Relaxed structures: Fm-3m CaO(100) on Amm2 BaTiO3(010)

6 cells of CaO(100) on 3 of BaTiO3(010), with [011] along [10-1]; the film is strained by +2.3% and −4.0% in the plane and +0.5% along its normal. The learned potential PET-MAD placed the film on the substrate, for up to three pairs of terminations. DFT then relaxed up to 6 Å on each side of the interface, with the rest of the substrate held and the rest of the film rigid, and the same atoms of each slab alone.

The strained slab of Fm-3m CaO(100) alone (48 Ca and 48 O atoms), relaxed in r2SCAN+rVV10:
96
Lattice="3.9716 5.6833 0 -7.9432 5.6833 0 0 0 30.24" pbc="T T F"
Ca -1.573 1.21 6.744
Ca -4.221 3.104 6.744
Ca 0.413 4.051 6.744
Ca -6.868 4.998 6.744
Ca -2.235 5.946 6.744
Ca -4.882 7.84 6.744
O 0.744 1.683 6.767
O -1.904 3.577 6.767
O 2.729 4.524 6.767
O -4.552 5.472 6.767
O 0.082 6.419 6.767
O -2.566 8.313 6.767
O -1.573 1.21 9.103
Ca 0.744 1.683 9.113
O -4.221 3.104 9.103
Ca -1.904 3.578 9.113
O 0.413 4.051 9.103
Ca 2.73 4.525 9.113
O -6.868 4.998 9.103
Ca -4.552 5.472 9.113
O -2.235 5.946 9.103
Ca 0.082 6.419 9.113
O -4.883 7.84 9.103
Ca -2.566 8.314 9.113
Ca -1.573 1.21 11.507
O 0.744 1.683 11.507
Ca -4.221 3.104 11.507
O -1.904 3.578 11.507
Ca 0.413 4.051 11.507
O 2.73 4.525 11.507
Ca -6.868 4.999 11.507
O -4.552 5.472 11.507
Ca -2.235 5.946 11.507
O 0.082 6.42 11.507
Ca -4.883 7.84 11.507
O -2.566 8.314 11.507
O -1.573 1.21 13.916
Ca 0.744 1.683 13.916
O -4.221 3.104 13.916
Ca -1.904 3.578 13.916
O 0.413 4.051 13.916
Ca 2.73 4.525 13.916
O -6.868 4.999 13.916
Ca -4.552 5.472 13.916
O -2.235 5.946 13.916
Ca 0.082 6.42 13.916
O -4.883 7.84 13.916
Ca -2.566 8.314 13.916
Ca -1.573 1.21 16.325
O 0.744 1.683 16.325
Ca -4.221 3.104 16.325
O -1.904 3.578 16.325
Ca 0.413 4.051 16.325
O 2.73 4.525 16.325
Ca -6.868 4.999 16.325
O -4.552 5.472 16.325
Ca -2.235 5.946 16.325
O 0.082 6.42 16.325
Ca -4.883 7.84 16.325
O -2.566 8.314 16.325
O -1.573 1.21 18.734
Ca 0.744 1.683 18.734
O -4.221 3.104 18.734
Ca -1.904 3.578 18.734
O 0.413 4.051 18.734
Ca 2.73 4.525 18.734
O -6.868 4.999 18.734
Ca -4.552 5.472 18.734
O -2.235 5.946 18.734
Ca 0.082 6.42 18.734
O -4.883 7.84 18.734
Ca -2.566 8.314 18.734
Ca -1.572 1.21 21.131
O 0.743 1.684 21.12
Ca -4.22 3.104 21.131
O -1.905 3.578 21.12
Ca 0.413 4.052 21.131
O 2.729 4.525 21.12
Ca -6.868 4.999 21.131
O -4.552 5.473 21.12
Ca -2.234 5.946 21.131
O 0.081 6.42 21.12
Ca -4.882 7.841 21.131
O -2.566 8.314 21.12
O -1.573 1.208 23.472
Ca 0.744 1.683 23.507
O -4.221 3.103 23.472
Ca -1.903 3.577 23.507
O 0.413 4.05 23.472
Ca 2.73 4.524 23.507
O -6.869 4.997 23.472
Ca -4.551 5.472 23.507
O -2.235 5.944 23.472
Ca 0.082 6.419 23.507
O -4.883 7.839 23.472
Ca -2.565 8.313 23.507
